Relaxed surfaces of Ag2ZnSnS4 (I-42m)

Miller indices refer to the conventional cell with roughly a = 5.6 Å, c = 12.2 Å. A slab's termination, or an adsorbate's site, needn't be the most stable one. Unless it was free, the lattice is the bulk crystal's, which may come from another functional.

A (102) slab (12 Ag, 24 S, 6 Sn and 6 Zn atoms), relaxed in r2SCAN+rVV10:
48
Lattice="5.4212 0 0 0 16.2337 0 0 0 24.6917" pbc="T T F"
S 1.488 11.991 6.698
S 1.604 3.956 6.756
S 1.244 8.243 7.242
S 1.265 0.006 7.382
Ag 2.339 6.081 7.743
Zn 2.373 10.242 7.685
Ag 2.386 13.939 7.74
Sn 2.332 2.043 7.896
Ag 0.311 12.186 8.862
Ag 0.364 4.16 8.963
S 4.273 2.067 9.29
Sn 5.41 8.211 9.281
S 4.08 10.23 9.253
S 4.145 6.141 9.443
S 4.164 14.278 9.434
Zn 5.419 16.187 9.352
S 1.395 0.187 11.23
S 1.438 8.262 11.235
Ag 2.763 2.31 11.336
S 1.391 4.422 11.306
Zn 2.755 6.336 11.339
S 1.241 12.498 11.35
Ag 2.723 10.458 11.391
Sn 2.731 14.39 11.382
Sn 0.021 4.53 13.31
S 3.952 6.422 13.342
Ag 0.012 8.461 13.301
Ag 0.053 0.376 13.356
Zn 0.045 12.583 13.353
S 4.101 14.498 13.386
S 4.105 2.499 13.462
S 4.148 10.657 13.457
S 1.435 12.778 15.249
Zn 2.708 2.733 15.339
S 1.454 4.641 15.258
S 1.562 0.618 15.402
S 1.369 8.689 15.439
Sn 2.7 10.709 15.411
Ag 3.074 14.759 15.728
Ag 3.022 6.733 15.83
Sn 5.043 0.643 16.796
Ag 5.05 12.838 16.948
Ag 5.097 4.981 16.952
Zn 5.084 8.678 17.007
S 3.975 2.679 17.309
S 3.954 10.677 17.45
S 4.315 14.964 17.936
S 4.198 6.928 17.993

A (102) slab (18 Ag, 36 S, 9 Sn and 9 Zn atoms), relaxed in r2SCAN+rVV10 with the first 24 atoms held:
72
Lattice="5.4212 0 0 0 16.2337 0 0 0 30.7439" pbc="T T F"
S 4.04 6.45 13.252
S 4.092 14.532 13.291
Ag 0 0.438 13.355
Sn 0 4.496 13.355
Ag 0 8.555 13.355
S 4.092 10.694 13.418
Zn 0 12.613 13.355
S 4.04 2.542 13.457
S 1.381 4.605 15.308
S 1.329 12.757 15.27
S 1.381 0.766 15.436
Zn 2.711 2.686 15.372
Ag 2.711 6.744 15.372
Sn 2.711 10.803 15.372
Ag 2.711 14.861 15.372
S 1.329 8.849 15.474
S 4.04 2.829 17.287
S 4.092 10.912 17.325
Sn 0 0.875 17.389
Ag 0 4.934 17.389
Zn 0 8.992 17.389
Ag 0 13.051 17.389
S 4.092 7.073 17.453
S 4.04 15.155 17.492
S 1.467 11.965 6.693
S 1.562 3.948 6.763
S 1.227 0.021 7.348
S 1.236 8.236 7.26
Ag 2.322 6.065 7.729
Zn 2.368 10.237 7.699
Ag 2.318 13.969 7.671
Sn 2.315 2.041 7.895
Ag 0.304 12.188 8.86
Ag 0.367 4.157 8.997
S 4.261 2.06 9.28
Sn 5.396 8.199 9.292
S 4.076 10.223 9.264
Zn 5.398 16.173 9.33
S 4.131 6.125 9.425
S 4.127 14.273 9.36
S 1.351 0.175 11.218
Ag 2.731 2.283 11.297
Zn 2.74 6.317 11.313
S 1.412 8.237 11.259
Ag 2.648 10.449 11.348
S 1.209 12.504 11.346
Sn 2.71 14.389 11.316
S 1.377 4.408 11.351
S 1.377 0.964 19.393
Ag 2.731 3.089 19.447
Sn 2.71 7.216 19.428
S 1.209 9.101 19.398
Ag 2.648 11.157 19.396
Zn 2.74 15.288 19.431
S 1.351 5.197 19.526
S 1.412 13.369 19.485
S 4.131 15.48 21.318
Zn 5.398 5.433 21.413
S 4.127 7.332 21.384
S 4.261 3.311 21.464
S 4.076 11.382 21.48
Sn 5.396 13.407 21.452
Ag 0.367 1.214 21.747
Ag 0.304 9.417 21.884
Sn 2.315 3.331 22.849
Zn 2.368 11.369 23.045
Ag 2.322 15.54 23.015
Ag 2.318 7.636 23.073
S 1.227 5.351 23.396
S 1.236 13.369 23.484
S 1.562 1.424 23.981
S 1.467 9.641 24.051
